Relaxed structures from a DFT study of these cases:
- the In-Pd pair (In on Cu's site and Pd on Cu's site) in Cu (Fm-3m); 108-site supercell
- In on Cu's site in Cu (Fm-3m); 108-site supercell
- Pd on Cu's site in Cu (Fm-3m); 108-site supercell

They can include metastable forms, forms that only their symmetry keeps from distorting, and reference structures, such as a clean host or a free molecule. Many lattices were held, and may come from another functional. Learned potentials proposed many of the starting structures, and made any amorphous part.

A supercell with In in place of Cu (107 Cu and 1 In atoms), relaxed in r2SCAN:
108
Lattice="0 0 10.7158 10.7158 0 0 0 10.7158 0" pbc="T T T"
Cu 0.007 0 0
Cu 3.565 0 0
In 7.144 0 0
Cu 1.786 1.792 0
Cu 5.297 1.847 0
Cu 8.991 1.847 0
Cu 0.019 3.591 0
Cu 3.553 3.591 0
Cu 7.144 3.578 0
Cu 1.786 5.358 0
Cu 5.352 5.358 0
Cu 8.935 5.358 0
Cu 0.019 7.125 0
Cu 3.553 7.125 0
Cu 7.144 7.137 0
Cu 1.786 8.924 0
Cu 5.297 8.869 0
Cu 8.991 8.869 0
Cu 1.786 0 1.792
Cu 5.297 0 1.847
Cu 8.991 0 1.847
Cu 0.016 1.798 1.798
Cu 3.556 1.798 1.798
Cu 7.144 1.847 1.847
Cu 1.786 3.579 1.793
Cu 5.346 3.588 1.798
Cu 8.942 3.588 1.798
Cu 0.007 5.358 1.793
Cu 3.565 5.358 1.793
Cu 7.144 5.358 1.792
Cu 1.786 7.137 1.793
Cu 5.346 7.128 1.798
Cu 8.942 7.128 1.798
Cu 0.016 8.918 1.798
Cu 3.556 8.918 1.798
Cu 7.144 8.869 1.847
Cu 0.019 0 3.591
Cu 3.553 0 3.591
Cu 7.144 0 3.578
Cu 1.786 1.793 3.579
Cu 5.346 1.798 3.588
Cu 8.942 1.798 3.588
Cu 0.007 3.579 3.579
Cu 3.565 3.579 3.579
Cu 7.144 3.591 3.591
Cu 1.786 5.358 3.577
Cu 5.351 5.358 3.579
Cu 8.937 5.358 3.579
Cu 0.007 7.137 3.579
Cu 3.565 7.137 3.579
Cu 7.144 7.125 3.591
Cu 1.786 8.923 3.579
Cu 5.346 8.918 3.588
Cu 8.942 8.918 3.588
Cu 1.786 0 5.358
Cu 5.352 0 5.358
Cu 8.935 0 5.358
Cu 0.007 1.793 5.358
Cu 3.565 1.793 5.358
Cu 7.144 1.792 5.358
Cu 1.786 3.577 5.358
Cu 5.351 3.579 5.358
Cu 8.937 3.579 5.358
Cu 0.005 5.358 5.358
Cu 3.567 5.358 5.358
Cu 7.144 5.358 5.358
Cu 1.786 7.139 5.358
Cu 5.351 7.137 5.358
Cu 8.937 7.137 5.358
Cu 0.007 8.923 5.358
Cu 3.565 8.923 5.358
Cu 7.144 8.924 5.358
Cu 0.019 0 7.125
Cu 3.553 0 7.125
Cu 7.144 0 7.137
Cu 1.786 1.793 7.137
Cu 5.346 1.798 7.128
Cu 8.942 1.798 7.128
Cu 0.007 3.579 7.137
Cu 3.565 3.579 7.137
Cu 7.144 3.591 7.125
Cu 1.786 5.358 7.139
Cu 5.351 5.358 7.137
Cu 8.937 5.358 7.137
Cu 0.007 7.137 7.137
Cu 3.565 7.137 7.137
Cu 7.144 7.125 7.125
Cu 1.786 8.923 7.137
Cu 5.346 8.918 7.128
Cu 8.942 8.918 7.128
Cu 1.786 0 8.924
Cu 5.297 0 8.869
Cu 8.991 0 8.869
Cu 0.016 1.798 8.918
Cu 3.556 1.798 8.918
Cu 7.144 1.847 8.869
Cu 1.786 3.579 8.923
Cu 5.346 3.588 8.918
Cu 8.942 3.588 8.918
Cu 0.007 5.358 8.923
Cu 3.565 5.358 8.923
Cu 7.144 5.358 8.924
Cu 1.786 7.137 8.923
Cu 5.346 7.128 8.918
Cu 8.942 7.128 8.918
Cu 0.016 8.918 8.918
Cu 3.556 8.918 8.918
Cu 7.144 8.869 8.869

A supercell with Pd in place of Cu (107 Cu and 1 Pd atoms), relaxed in r2SCAN:
108
Lattice="0 0 10.7158 10.7158 0 0 0 10.7158 0" pbc="T T T"
Cu 0.002 0 0
Cu 3.57 0 0
Pd 7.144 0 0
Cu 1.786 1.788 0
Cu 5.325 1.819 0
Cu 8.963 1.819 0
Cu 0.009 3.581 0
Cu 3.563 3.581 0
Cu 7.144 3.574 0
Cu 1.786 5.358 0
Cu 5.356 5.358 0
Cu 8.932 5.358 0
Cu 0.009 7.135 0
Cu 3.563 7.135 0
Cu 7.144 7.142 0
Cu 1.786 8.928 0
Cu 5.325 8.897 0
Cu 8.963 8.897 0
Cu 1.786 0 1.788
Cu 5.325 0 1.819
Cu 8.963 0 1.819
Cu 0.01 1.792 1.792
Cu 3.562 1.792 1.792
Cu 7.144 1.819 1.819
Cu 1.786 3.576 1.79
Cu 5.352 3.582 1.792
Cu 8.936 3.582 1.792
Cu 0.004 5.358 1.79
Cu 3.568 5.358 1.79
Cu 7.144 5.358 1.788
Cu 1.786 7.14 1.79
Cu 5.352 7.134 1.792
Cu 8.936 7.134 1.792
Cu 0.01 8.924 1.792
Cu 3.562 8.924 1.792
Cu 7.144 8.897 1.819
Cu 0.009 0 3.581
Cu 3.563 0 3.581
Cu 7.144 0 3.574
Cu 1.786 1.79 3.576
Cu 5.352 1.792 3.582
Cu 8.936 1.792 3.582
Cu 0.004 3.576 3.576
Cu 3.568 3.576 3.576
Cu 7.144 3.581 3.581
Cu 1.786 5.358 3.575
Cu 5.353 5.358 3.576
Cu 8.934 5.358 3.576
Cu 0.004 7.14 3.576
Cu 3.568 7.14 3.576
Cu 7.144 7.135 3.581
Cu 1.786 8.925 3.576
Cu 5.352 8.924 3.582
Cu 8.936 8.924 3.582
Cu 1.786 0 5.358
Cu 5.356 0 5.358
Cu 8.932 0 5.358
Cu 0.004 1.79 5.358
Cu 3.568 1.79 5.358
Cu 7.144 1.788 5.358
Cu 1.786 3.575 5.358
Cu 5.353 3.576 5.358
Cu 8.934 3.576 5.358
Cu 0.003 5.358 5.358
Cu 3.569 5.358 5.358
Cu 7.144 5.358 5.358
Cu 1.786 7.14 5.358
Cu 5.353 7.14 5.358
Cu 8.934 7.14 5.358
Cu 0.004 8.925 5.358
Cu 3.568 8.925 5.358
Cu 7.144 8.928 5.358
Cu 0.009 0 7.135
Cu 3.563 0 7.135
Cu 7.144 0 7.142
Cu 1.786 1.79 7.14
Cu 5.352 1.792 7.134
Cu 8.936 1.792 7.134
Cu 0.004 3.576 7.14
Cu 3.568 3.576 7.14
Cu 7.144 3.581 7.135
Cu 1.786 5.358 7.14
Cu 5.353 5.358 7.14
Cu 8.934 5.358 7.14
Cu 0.004 7.14 7.14
Cu 3.568 7.14 7.14
Cu 7.144 7.135 7.135
Cu 1.786 8.925 7.14
Cu 5.352 8.924 7.134
Cu 8.936 8.924 7.134
Cu 1.786 0 8.928
Cu 5.325 0 8.897
Cu 8.963 0 8.897
Cu 0.01 1.792 8.924
Cu 3.562 1.792 8.924
Cu 7.144 1.819 8.897
Cu 1.786 3.576 8.925
Cu 5.352 3.582 8.924
Cu 8.936 3.582 8.924
Cu 0.004 5.358 8.925
Cu 3.568 5.358 8.925
Cu 7.144 5.358 8.928
Cu 1.786 7.14 8.925
Cu 5.352 7.134 8.924
Cu 8.936 7.134 8.924
Cu 0.01 8.924 8.924
Cu 3.562 8.924 8.924
Cu 7.144 8.897 8.897

A supercell with In in place of Cu and Pd in place of Cu (106 Cu, 1 In and 1 Pd atoms), relaxed in r2SCAN:
108
Lattice="0 0 10.7158 10.7158 0 0 0 10.7158 0" pbc="T T T"
Cu 0.041 0.034 0
In 7.114 0.03 0
Cu 1.798 1.799 0
Cu 8.994 1.847 0
Cu 5.286 1.858 0
Cu 0.022 3.591 0
Cu 3.553 3.591 0
Cu 7.146 3.577 0
Cu 1.796 5.348 0
Cu 5.345 5.346 0
Cu 8.936 5.358 0
Cu 0.05 7.094 0
Cu 3.553 7.122 0
Cu 7.11 7.103 0
Cu 1.786 8.923 0
Cu 5.297 8.866 0
Pd 8.975 8.885 0
Cu 3.567 10.714 0
Cu 1.797 0.004 1.796
Cu 0.024 1.807 1.803
Cu 3.556 1.801 1.802
Cu 1.79 3.579 1.797
Cu 5.343 3.588 1.802
Cu 8.944 3.588 1.798
Cu 0.012 5.35 1.798
Cu 7.14 5.347 1.796
Cu 3.565 5.354 1.797
Cu 1.794 7.131 1.798
Cu 5.337 7.12 1.803
Cu 8.939 7.097 1.83
Cu 0.047 8.921 1.83
Cu 3.556 8.915 1.798
Cu 5.286 0.003 1.854
Cu 8.99 0.033 1.869
Cu 7.141 1.858 1.854
Cu 7.11 8.869 1.869
Cu 0.024 0.005 3.598
Cu 3.553 0.002 3.595
Cu 7.139 0.005 3.583
Cu 1.789 1.794 3.582
Cu 5.344 1.8 3.59
Cu 8.942 1.805 3.595
Cu 0.011 3.578 3.582
Cu 3.566 3.578 3.581
Cu 7.142 3.591 3.595
Cu 8.937 5.349 3.588
Cu 1.789 5.355 3.58
Cu 5.35 5.355 3.582
Cu 0.01 7.134 3.587
Cu 3.565 7.133 3.582
Cu 7.139 7.12 3.598
Cu 1.795 8.923 3.588
Cu 5.339 8.917 3.595
Cu 8.939 8.921 3.583
Cu 1.789 0.003 5.358
Cu 5.351 0.003 5.358
Cu 8.934 0 5.358
Cu 0.01 1.795 5.358
Cu 3.566 1.794 5.358
Cu 7.141 1.793 5.358
Cu 1.789 3.576 5.358
Cu 5.35 3.578 5.358
Cu 8.937 3.578 5.358
Cu 0.008 5.356 5.358
Cu 3.568 5.355 5.358
Cu 7.141 5.355 5.358
Cu 1.788 7.136 5.358
Cu 5.349 7.134 5.358
Cu 8.936 7.139 5.358
Cu 0.005 8.924 5.358
Cu 3.566 8.922 5.358
Cu 7.144 8.926 5.358
Cu 0.024 0.005 7.117
Cu 3.553 0.002 7.12
Cu 7.139 0.005 7.133
Cu 1.789 1.794 7.134
Cu 5.344 1.8 7.126
Cu 8.942 1.805 7.12
Cu 0.011 3.578 7.134
Cu 3.566 3.578 7.134
Cu 7.142 3.591 7.12
Cu 8.937 5.349 7.127
Cu 1.789 5.355 7.136
Cu 5.35 5.355 7.134
Cu 0.01 7.134 7.129
Cu 3.565 7.133 7.134
Cu 7.139 7.12 7.117
Cu 1.795 8.923 7.127
Cu 5.339 8.917 7.12
Cu 8.939 8.921 7.133
Cu 8.99 0.033 8.847
Cu 7.11 8.869 8.847
Cu 1.797 0.004 8.92
Cu 5.286 0.003 8.862
Cu 0.024 1.807 8.913
Cu 3.556 1.801 8.914
Cu 7.141 1.858 8.862
Cu 1.79 3.579 8.919
Cu 5.343 3.588 8.914
Cu 8.944 3.588 8.917
Cu 0.012 5.35 8.918
Cu 7.14 5.347 8.92
Cu 3.565 5.354 8.919
Cu 1.794 7.131 8.918
Cu 5.337 7.12 8.913
Cu 8.939 7.097 8.886
Cu 0.047 8.921 8.886
Cu 3.556 8.915 8.917

A supercell with In in place of Cu and Pd in place of Cu (106 Cu, 1 In and 1 Pd atoms), relaxed in r2SCAN:
108
Lattice="0 0 10.7158 10.7158 0 0 0 10.7158 0" pbc="T T T"
Cu 0.002 0 0
Pd 3.588 0 0
In 7.121 0 0
Cu 1.761 1.816 0
Cu 8.982 1.843 0
Cu 5.331 1.899 0
Cu 0.01 3.593 0
Cu 3.551 3.594 0
Cu 7.155 3.592 0
Cu 1.782 5.358 0
Cu 5.353 5.358 0
Cu 8.938 5.358 0
Cu 0.01 7.122 0
Cu 3.551 7.122 0
Cu 7.155 7.124 0
Cu 5.331 8.817 0
Cu 1.761 8.9 0
Cu 8.982 8.873 0
Cu 1.761 0 1.816
Cu 8.982 0 1.843
Cu 0.005 1.798 1.798
Cu 3.564 1.828 1.828
Cu 1.78 3.583 1.795
Cu 5.352 3.603 1.808
Cu 8.942 3.589 1.8
Cu 0.005 5.358 1.793
Cu 3.561 5.358 1.794
Cu 7.15 5.358 1.797
Cu 1.78 7.133 1.795
Cu 5.352 7.113 1.808
Cu 8.942 7.127 1.8
Cu 0.005 8.917 1.798
Cu 3.564 8.888 1.828
Cu 5.331 0 1.899
Cu 7.148 1.852 1.852
Cu 7.148 8.864 1.852
Cu 0.01 0 3.593
Cu 3.551 0 3.594
Cu 7.155 0 3.592
Cu 1.78 1.795 3.583
Cu 5.352 1.808 3.603
Cu 8.942 1.8 3.589
Cu 0.005 3.578 3.578
Cu 3.561 3.587 3.587
Cu 7.15 3.595 3.595
Cu 1.778 5.358 3.576
Cu 5.353 5.358 3.586
Cu 8.942 5.358 3.58
Cu 0.005 7.138 3.578
Cu 3.561 7.129 3.587
Cu 7.15 7.121 3.595
Cu 1.78 8.921 3.583
Cu 5.352 8.908 3.603
Cu 8.942 8.916 3.589
Cu 1.782 0 5.358
Cu 5.353 0 5.358
Cu 8.938 0 5.358
Cu 0.005 1.793 5.358
Cu 3.561 1.794 5.358
Cu 7.15 1.797 5.358
Cu 1.778 3.576 5.358
Cu 5.353 3.586 5.358
Cu 8.942 3.58 5.358
Cu 0.004 5.358 5.358
Cu 3.559 5.358 5.358
Cu 7.151 5.358 5.358
Cu 1.778 7.139 5.358
Cu 5.353 7.13 5.358
Cu 8.942 7.136 5.358
Cu 0.005 8.923 5.358
Cu 3.561 8.922 5.358
Cu 7.15 8.919 5.358
Cu 0.01 0 7.122
Cu 3.551 0 7.122
Cu 7.155 0 7.124
Cu 1.78 1.795 7.133
Cu 5.352 1.808 7.113
Cu 8.942 1.8 7.127
Cu 0.005 3.578 7.138
Cu 3.561 3.587 7.129
Cu 7.15 3.595 7.121
Cu 1.778 5.358 7.139
Cu 5.353 5.358 7.13
Cu 8.942 5.358 7.136
Cu 0.005 7.138 7.138
Cu 3.561 7.129 7.129
Cu 7.15 7.121 7.121
Cu 1.78 8.921 7.133
Cu 5.352 8.908 7.113
Cu 8.942 8.916 7.127
Cu 5.331 0 8.817
Cu 1.761 0 8.9
Cu 8.982 0 8.873
Cu 0.005 1.798 8.917
Cu 3.564 1.828 8.888
Cu 7.148 1.852 8.864
Cu 1.78 3.583 8.921
Cu 5.352 3.603 8.908
Cu 8.942 3.589 8.916
Cu 0.005 5.358 8.923
Cu 3.561 5.358 8.922
Cu 7.15 5.358 8.919
Cu 1.78 7.133 8.921
Cu 5.352 7.113 8.908
Cu 8.942 7.127 8.916
Cu 0.005 8.917 8.917
Cu 3.564 8.888 8.888
Cu 7.148 8.864 8.864

A supercell with In in place of Cu and Pd in place of Cu (106 Cu, 1 In and 1 Pd atoms), relaxed in r2SCAN:
108
Lattice="0 0 10.7158 10.7158 0 0 0 10.7158 0" pbc="T T T"
Cu 1.8 1.791 0.011
Cu 5.293 1.849 0.005
Cu 0.023 3.595 0.011
Cu 3.555 3.596 0.005
Cu 7.138 3.591 0.012
Cu 1.788 5.36 0.005
Cu 5.348 5.364 0.004
Cu 8.935 5.372 0.011
Cu 0.024 7.126 0.005
Cu 3.551 7.122 0.002
Cu 7.139 7.139 0.002
Cu 1.792 8.92 0.004
Cu 8.993 8.865 0.005
Cu 0.019 10.71 0.012
Cu 3.568 10.711 0.002
In 7.136 10.708 0.004
Cu 0.017 1.795 1.795
Cu 3.562 1.797 1.797
Cu 7.141 1.846 1.842
Cu 1.79 3.581 1.793
Cu 5.344 3.593 1.799
Cu 8.939 3.589 1.795
Cu 0.009 5.362 1.793
Cu 3.564 5.36 1.796
Cu 7.138 5.367 1.792
Cu 1.788 7.136 1.796
Cu 5.341 7.129 1.8
Cu 8.941 7.134 1.797
Cu 0.021 8.915 1.799
Cu 3.557 8.913 1.8
Cu 7.136 8.864 1.846
Cu 1.795 10.71 1.792
Cu 5.292 10.708 1.846
Cu 8.99 10.713 1.842
Cu 1.797 1.79 3.567
Cu 5.34 1.795 3.578
Cu 8.94 1.796 3.582
Cu 0.01 3.582 3.565
Cu 3.566 3.58 3.576
Cu 7.138 3.596 3.579
Cu 1.787 5.359 3.575
Cu 5.348 5.362 3.578
Cu 8.934 5.369 3.567
Cu 0.008 7.138 3.576
Cu 3.565 7.137 3.581
Cu 7.139 7.128 3.591
Cu 1.79 8.92 3.578
Cu 5.343 8.915 3.589
Cu 8.939 8.911 3.578
Cu 0.024 10.71 3.579
Cu 3.556 10.71 3.591
Cu 7.138 10.71 3.566
Cu 0.039 1.792 5.321
Cu 7.115 1.79 5.325
Cu 1.793 3.579 5.35
Cu 8.936 3.611 5.321
Cu 0.007 5.365 5.35
Cu 8.934 10.687 5.325
Cu 3.565 1.791 5.356
Cu 5.344 3.581 5.351
Cu 3.567 5.359 5.354
Cu 7.139 5.365 5.352
Cu 1.787 7.138 5.354
Cu 5.349 7.138 5.358
Cu 8.935 7.137 5.356
Cu 0.01 8.916 5.351
Cu 3.566 8.921 5.358
Cu 7.14 8.92 5.356
Cu 1.793 10.711 5.352
Cu 5.348 10.712 5.356
Cu 3.552 0 7.124
Cu 1.784 1.792 7.136
Cu 5.347 1.799 7.128
Pd 8.945 1.801 7.132
Cu 0.039 3.611 7.14
Cu 3.564 3.578 7.135
Cu 7.114 3.618 7.127
Cu 1.794 5.366 7.137
Cu 5.343 5.365 7.134
Cu 8.936 5.356 7.136
Cu 0.006 7.136 7.135
Cu 3.565 7.137 7.135
Cu 7.144 7.124 7.124
Cu 1.793 8.915 7.134
Cu 5.341 8.913 7.13
Cu 8.943 8.919 7.128
Cu 0.047 10.685 7.127
Cu 7.117 10.689 7.145
Cu 3.557 1.799 8.918
Cu 7.104 1.86 8.905
Cu 1.796 3.585 8.93
Cu 5.333 3.6 8.923
Cu 0.013 5.367 8.93
Cu 3.563 5.361 8.925
Cu 7.139 5.369 8.93
Cu 1.789 7.135 8.925
Cu 5.341 7.126 8.919
Cu 8.943 7.129 8.918
Cu 0.028 8.905 8.923
Cu 3.554 8.913 8.919
Cu 7.14 8.858 8.873
Cu 1.797 10.711 8.93
Cu 5.286 10.712 8.873
Cu 9.004 10.676 8.905
Cu 0.049 1.797 8.956
Cu 8.941 3.621 8.956
Cu 8.988 1.844 10.715
Cu 5.292 8.864 10.714
